Relaxed structures: Fm-3m MgSe(100) on Ibam SiS2(010)

2 cells of MgSe(100) on 1 of SiS2(010), with [010] along [001]; the film is strained by +2.4% and +1.4% in the plane and −0.8% along its normal. The learned potential PET-MAD placed the film on the substrate, for up to three pairs of terminations. DFT then relaxed up to 6 Å on each side of the interface, with the rest of the substrate held and the rest of the film rigid, and the same atoms of each slab alone.

The interface (14 Mg, 16 S, 14 Se and 8 Si atoms), relaxed in r2SCAN+rVV10:
52
Lattice="5.5245 0 0 0 5.5796 0 0 0 50.4" pbc="T T F"
S 2.76 1.646 7.415
S 5.522 3.941 7.419
Si 1.379 2.792 8.569
Si 4.141 2.793 8.569
S 5.522 1.631 9.705
S 2.759 3.947 9.711
S 2.762 1.167 12.279
S 0 4.412 12.279
Si 1.381 0 13.407
Si 4.143 0 13.407
S 0 1.167 14.536
S 2.762 4.412 14.536
S 2.762 1.623 17.026
S 0 3.957 17.026
Si 1.381 2.79 18.154
Si 4.143 2.79 18.154
S 0 1.623 19.283
S 2.762 3.957 19.283
S 2.758 1.157 21.788
S 5.52 4.419 21.788
Si 1.377 5.578 22.918
Si 4.139 5.578 22.918
S 5.521 1.243 23.975
S 2.758 4.334 23.976
Se 2.754 1.429 26.627
Se 5.516 4.152 26.627
Mg 5.516 1.365 26.814
Mg 2.754 4.217 26.814
Mg 2.755 1.41 29.355
Se 5.517 1.386 29.421
Se 2.754 4.195 29.421
Mg 5.517 4.172 29.355
Se 2.754 1.395 32.102
Mg 5.516 1.395 32.102
Mg 2.754 4.185 32.102
Se 5.516 4.185 32.102
Mg 2.754 1.395 34.805
Se 5.516 1.395 34.805
Se 2.754 4.185 34.805
Mg 5.516 4.185 34.805
Se 2.754 1.395 37.508
Mg 5.516 1.395 37.508
Mg 2.754 4.185 37.508
Se 5.516 4.185 37.508
Se 5.517 1.393 40.172
Se 2.755 4.182 40.172
Mg 2.76 1.399 40.268
Mg 5.522 4.189 40.268
Mg 5.522 1.399 42.779
Mg 2.76 4.189 42.779
Se 2.758 1.393 42.982
Se 5.52 4.183 42.982

The strained slab of Fm-3m MgSe(100) alone (14 Mg and 14 Se atoms), relaxed in r2SCAN+rVV10:
28
Lattice="5.5245 0 0 0 5.5796 0 0 0 30.24" pbc="T T F"
Se 2.752 1.393 6.926
Se 5.514 4.183 6.926
Mg 5.514 1.395 7.149
Mg 2.752 4.185 7.149
Mg 2.752 1.395 9.656
Se 5.514 1.394 9.745
Se 2.752 4.184 9.745
Mg 5.514 4.184 9.656
Se 2.752 1.396 12.417
Mg 5.515 1.396 12.417
Mg 2.752 4.186 12.417
Se 5.515 4.186 12.417
Mg 2.752 1.396 15.12
Se 5.515 1.396 15.12
Se 2.752 4.186 15.12
Mg 5.515 4.186 15.12
Se 2.752 1.396 17.823
Mg 5.515 1.396 17.823
Mg 2.752 4.186 17.823
Se 5.515 4.186 17.823
Se 5.515 1.393 20.487
Se 2.753 4.183 20.487
Mg 2.758 1.4 20.583
Mg 5.521 4.19 20.583
Mg 5.521 1.4 23.095
Mg 2.759 4.19 23.095
Se 2.756 1.394 23.298
Se 5.519 4.184 23.298
